Relaxed point defects in Ca2OSe (Pmmm)

Each is one defect in a periodic cell, named by the atoms that it adds and removes. Nearby atoms may have rearranged, and its site needn't be the most stable one. Unless it was free, the lattice is the bulk crystal's, which may come from another functional.

Ca in place of one Se atom (Ca37O18Se17, charge +4), loosely relaxed in r2SCAN:
72
Lattice="3.8415 -9.1753 0 11.5245 0 0 0 4.5877 13.7418" pbc="T T T"
Ca 11.382 -9.135 0.015
O 7.764 -6.868 0.02
O 11.455 -6.78 0.032
Ca 3.905 -4.739 0.022
Ca 7.698 -4.564 0.021
Ca 11.458 -4.398 0.014
O 3.91 -2.35 0.043
O 11.5 -1.948 0.018
O 7.623 -2.267 0.059
O 3.855 -7.216 0.175
Ca 11.523 -0.11 1.385
Ca 6.012 -6.914 1.523
Ca 13.212 -6.818 1.529
Ca 9.615 -6.817 1.605
Ca 2.183 -2.324 1.598
Ca 5.742 -2.323 1.587
Ca 9.375 -2.276 1.628
O 5.757 0.014 1.633
O 5.721 -4.668 1.678
O 13.498 -4.582 1.71
O 9.582 -4.515 1.665
O 2.123 0.016 1.917
O 9.398 0.09 1.903
Se 11.488 -2.055 3.847
Ca 5.834 -4.533 3.937
Ca 13.247 -4.387 3.949
Ca 5.74 0.018 3.904
Se 7.614 -6.844 3.972
Se 11.578 -6.792 3.965
Ca 9.588 -4.543 3.974
Se 3.885 -2.398 4.007
Se 7.631 -2.32 3.973
Ca 2.206 -0.135 4.14
Ca 9.304 -0.061 4.117
Se 5.741 -4.633 6.844
Se 13.468 -4.598 6.823
Ca 11.475 -6.844 6.918
Se 9.624 -4.519 6.901
Ca 7.684 -2.279 6.922
Ca 11.505 -2.211 6.897
Se 5.761 -0.023 6.859
Se 9.641 0.126 6.935
Ca 3.885 2.306 6.923
Ca 3.862 -2.319 6.997
Se 1.899 0.059 6.976
Ca 11.543 2.347 7.202
Ca 5.966 -4.576 9.743
Ca 13.256 -4.539 9.74
Se 7.753 -2.225 9.812
Se 11.49 -2.192 9.818
Ca 5.759 -0.018 9.836
Se 7.65 2.285 9.842
Ca 9.618 -4.566 9.878
Ca 1.953 0.019 9.922
Ca 9.611 0.084 9.907
Se 3.881 2.26 9.854
Se 3.847 -2.405 10.02
Se 11.535 2.461 10.072
O 6.049 -4.573 12.048
O 13.177 -4.526 12.046
Ca 6.039 -2.265 12.132
O 9.619 -4.564 12.181
Ca 9.628 -2.226 12.18
Ca 13.193 -2.224 12.171
O 1.915 0.024 12.244
O 5.794 -0.029 12.198
O 9.593 0.079 12.225
Ca 2.127 2.287 12.21
Ca 5.767 2.261 12.176
Ca 9.408 2.351 12.207
Ca 3.851 -4.502 12.329
Ca 7.851 -4.594 13.715

Ca in place of one Se atom (Ca37O18Se17, charge +3, atomic moments summing to 0.2 μB), loosely relaxed in r2SCAN:
72
Lattice="3.8415 -9.1753 0 11.5245 0 0 0 4.5877 13.7418" pbc="T T T"
Ca 11.397 -9.133 0.035
O 7.746 -6.866 0.037
O 11.469 -6.782 0.049
Ca 3.9 -4.728 0.023
Ca 7.69 -4.567 0.035
Ca 11.47 -4.407 0.043
O 3.909 -2.35 0.042
O 11.501 -1.935 0.012
Ca 3.985 -0.002 0.009
O 3.859 -7.215 0.112
O 7.624 -2.269 0.054
Ca 11.527 -0.067 1.413
Ca 5.966 -6.901 1.575
Ca 9.612 -6.821 1.615
Ca 13.261 -6.83 1.575
Ca 2.175 -2.318 1.61
Ca 5.747 -2.316 1.602
Ca 9.375 -2.273 1.634
O 5.762 0.015 1.635
O 5.737 -4.642 1.65
O 13.481 -4.577 1.664
O 9.585 -4.519 1.654
O 9.366 0.057 1.847
O 2.165 -0.002 1.853
Se 11.517 -2.117 3.829
Ca 5.768 -4.581 3.931
Ca 13.355 -4.483 3.934
Ca 5.749 0.016 3.912
Se 7.666 -6.833 3.974
Se 11.536 -6.8 3.966
Ca 9.594 -4.529 3.973
Se 3.871 -2.346 4.011
Se 7.636 -2.309 3.98
Ca 2.118 -0.042 4.11
Ca 9.408 0.005 4.098
Se 13.446 -4.568 6.835
Ca 11.49 -6.855 6.922
Se 5.756 -4.616 6.853
Se 9.618 -4.532 6.922
Ca 7.687 -2.269 6.922
Ca 11.495 -2.217 6.886
Se 5.752 -0.014 6.874
Ca 3.879 2.309 6.924
Ca 3.868 -2.313 6.985
Se 1.922 0.034 6.983
Se 9.622 0.091 6.952
Ca 11.528 2.333 7.065
Ca 5.952 -4.579 9.741
Ca 13.266 -4.552 9.736
Se 7.74 -2.225 9.837
Se 11.498 -2.203 9.831
Ca 5.759 -0.02 9.847
Ca 9.613 -4.561 9.903
Ca 1.937 0.028 9.918
Ca 9.616 0.084 9.907
Se 3.885 2.258 9.863
Se 7.64 2.285 9.856
Se 3.839 -2.399 10.014
Se 11.532 2.455 10.024
O 6.042 -4.578 12.037
O 13.176 -4.532 12.033
O 9.614 -4.56 12.196
Ca 6.012 -2.273 12.163
Ca 9.625 -2.226 12.204
Ca 13.207 -2.228 12.193
O 1.915 0.025 12.23
O 5.787 -0.027 12.192
O 9.599 0.076 12.224
Ca 2.111 2.287 12.217
Ca 5.764 2.269 12.195
Ca 9.418 2.345 12.212
Ca 3.847 -4.518 12.332
